Relaxed surfaces of SrCuP3 (P212121)

Miller indices refer to the conventional cell with roughly a = 5.8 Å, b = 7.2 Å, c = 9.2 Å. A slab's termination, or an adsorbate's site, needn't be the most stable one. Unless it was free, the lattice is the bulk crystal's, which may come from another functional.

A (010) slab (8 Cu, 24 P and 8 Sr atoms), relaxed in r2SCAN:
40
Lattice="5.7922 0 0 0 9.6977 0 0 0 30.1221" pbc="T T F"
P 5.414 0.05 8.577
Cu 3.201 0.359 9.107
P 0.89 3.562 9.132
P 1.172 1.36 9.252
Sr 1.027 6.86 9.605
Sr 3.842 3.264 9.795
P 3.968 6.37 10.447
P 3.461 8.482 10.658
Cu 5.513 0.242 10.874
P 1.123 4.189 11.244
P 1.707 8.751 11.987
Cu 3.122 5.051 12.164
P 4.756 1.581 12.574
P 5.138 3.82 12.562
Sr 4.766 7.55 13.241
Sr 1.859 1.922 13.299
P 1.861 7.963 14.02
P 2.241 5.73 14.151
P 4.656 0.701 14.605
Cu 0.185 4.558 14.562
P 4.033 5.55 15.517
Cu 2.711 9.407 15.56
P 0.655 0.881 15.971
P 1.036 3.114 16.102
Sr 1.037 6.771 16.824
Sr 3.923 2.702 16.881
P 3.932 6.43 17.548
P 3.55 8.669 17.56
Cu 5.566 0.203 17.959
P 1.19 3.902 18.135
P 1.773 9.038 18.878
Cu 3.176 5.091 19.248
P 5.227 3.633 19.464
P 4.721 1.521 19.675
Sr 4.846 8.113 20.327
Sr 1.869 2.011 20.517
P 1.725 6.209 20.87
Cu 5.487 5.208 21.015
P 2.006 8.411 20.99
P 3.275 4.899 21.545

A (012) slab (12 Cu, 36 P and 12 Sr atoms), relaxed in r2SCAN:
60
Lattice="5.7922 0 0 0 17.0747 0 0 0 26.7454" pbc="T T F"
P 4.781 16.538 7.596
Sr 1.863 16.977 7.894
P 0.931 3.003 8.236
Cu 5.234 14.397 8.225
P 3.439 13.005 8.667
P 1.281 5.088 8.782
Cu 3.13 6.367 8.94
Sr 3.854 3.276 9.201
P 2.302 8.417 9.214
P 1.648 14.197 9.272
P 4.749 0.329 9.606
Sr 1.043 11.193 9.604
P 5.293 6.121 9.674
P 4.048 9.474 9.858
P 0.685 1.713 10.119
Cu 0.186 8.246 10.31
P 3.945 11.631 10.424
Cu 2.772 0.573 10.847
Sr 4.762 14.637 11.065
P 1.852 15.519 11.06
P 4.802 4.999 11.632
Sr 1.881 5.795 11.818
Cu 5.641 2.877 11.898
P 1.026 8.838 12.347
Cu 3.111 12.237 12.504
P 3.552 1.787 12.622
P 1.118 10.989 12.779
P 2.24 14.308 12.957
Sr 3.917 9.22 13.096
P 1.754 2.972 13.293
P 4.65 6.254 13.453
Sr 1.021 0.006 13.649
P 5.136 11.993 13.789
P 4.014 15.312 13.966
P 0.656 7.439 14.123
Cu 0.215 14.064 14.242
P 3.922 0.388 14.399
Cu 2.745 6.35 14.847
Sr 4.777 3.432 14.927
P 1.906 4.227 15.114
P 4.749 10.782 15.686
Sr 1.866 11.664 15.681
Cu 5.668 8.653 15.899
P 1.049 14.67 16.322
Cu 3.082 0.98 16.436
P 3.581 7.513 16.627
P 1.152 16.827 16.888
P 2.397 3.106 17.071
P 1.853 8.897 17.14
Sr 3.939 15.108 17.142
P 5.198 0.809 17.532
Sr 0.957 5.95 17.544
P 4.544 12.104 17.474
Cu 0.234 2.86 17.805
P 4.177 4.138 17.964
P 0.542 13.296 18.079
P 3.827 6.223 18.51
Cu 2.338 11.904 18.52
Sr 4.759 9.324 18.851
P 1.885 9.763 19.149

A (012) slab (12 Cu, 36 P and 12 Sr atoms), relaxed in r2SCAN:
60
Lattice="5.7922 0 0 0 17.0747 0 0 0 26.7454" pbc="T T F"
P 4.76 16.454 7.652
Sr 1.848 16.988 7.891
P 0.924 2.998 8.241
Cu 5.31 14.324 8.246
P 3.474 12.976 8.669
P 1.282 5.083 8.786
Cu 3.131 6.36 8.946
Sr 3.851 3.28 9.213
P 2.304 8.408 9.223
P 1.689 14.185 9.251
P 4.725 0.335 9.613
Sr 1.051 11.186 9.62
P 5.295 6.118 9.67
P 4.051 9.465 9.873
P 0.681 1.704 10.125
Cu 0.189 8.239 10.309
P 3.952 11.619 10.438
Cu 2.746 0.577 10.845
Sr 4.759 14.646 11.049
P 1.855 15.509 11.042
P 4.798 5.002 11.632
Sr 1.874 5.795 11.822
Cu 5.632 2.875 11.9
P 1.012 8.838 12.355
Cu 3.106 12.236 12.508
P 3.542 1.787 12.617
P 1.114 10.986 12.798
P 2.232 14.308 12.946
Sr 3.905 9.219 13.103
P 1.747 2.973 13.29
P 4.643 6.253 13.455
Sr 1.009 0.007 13.642
P 5.129 11.993 13.799
P 4.01 15.315 13.947
P 0.646 7.439 14.129
Cu 0.21 14.065 14.238
P 3.908 0.389 14.391
Cu 2.736 6.352 14.846
Sr 4.77 3.431 14.924
P 1.902 4.224 15.114
P 4.752 10.792 15.704
Sr 1.863 11.655 15.696
Cu 5.642 8.649 15.9
P 1.056 14.682 16.307
Cu 3.085 0.987 16.436
P 3.577 7.522 16.621
P 1.154 16.836 16.873
P 2.399 3.108 17.076
P 1.829 8.891 17.132
Sr 3.947 15.115 17.126
P 5.2 0.818 17.522
Sr 0.954 5.946 17.533
P 4.585 12.116 17.494
Cu 0.235 2.866 17.8
P 4.178 4.143 17.959
P 0.578 13.325 18.077
P 3.82 6.228 18.505
Cu 2.414 11.977 18.5
Sr 4.744 9.313 18.855
P 1.864 9.847 19.094

A (001) slab (8 Cu, 24 P and 8 Sr atoms), relaxed in r2SCAN:
40
Lattice="5.7922 0 0 0 7.0267 0 0 0 33.8449" pbc="T T F"
Sr 1.734 5.359 7.93
P 4.651 4.73 8.138
P 4.58 6.781 8.708
P 0.529 0.988 8.868
Cu 5.476 2.99 9.468
Cu 2.667 0.507 9.849
P 1.643 3.84 10.536
P 3.457 2.503 10.652
P 1.842 5.907 11.273
Sr 4.72 5.167 11.558
Sr 0.978 1.632 12.526
P 3.881 2.39 12.875
P 2.266 6.015 13.518
P 4.066 0.32 13.649
Cu 3.108 4.037 14.281
Cu 0.212 6.489 14.73
P 1.161 3.168 15.317
P 5.145 4.517 15.497
P 1.029 1.108 16.105
Sr 3.934 1.825 16.435
Sr 1.859 5.338 17.409
P 4.763 4.622 17.74
P 0.648 1.003 18.348
P 4.631 6.681 18.528
Cu 5.58 2.975 19.115
Cu 2.684 0.524 19.564
P 1.726 3.833 20.196
P 3.526 2.502 20.327
P 1.911 5.903 20.97
Sr 4.814 5.145 21.319
Sr 1.072 1.654 22.287
P 3.951 2.393 22.572
P 2.336 6.016 23.193
P 4.149 0.327 23.309
Cu 3.125 4.021 23.996
Cu 0.316 6.503 24.377
P 5.263 4.501 24.977
P 1.212 3.268 25.137
P 1.141 1.217 25.707
Sr 4.058 1.845 25.915
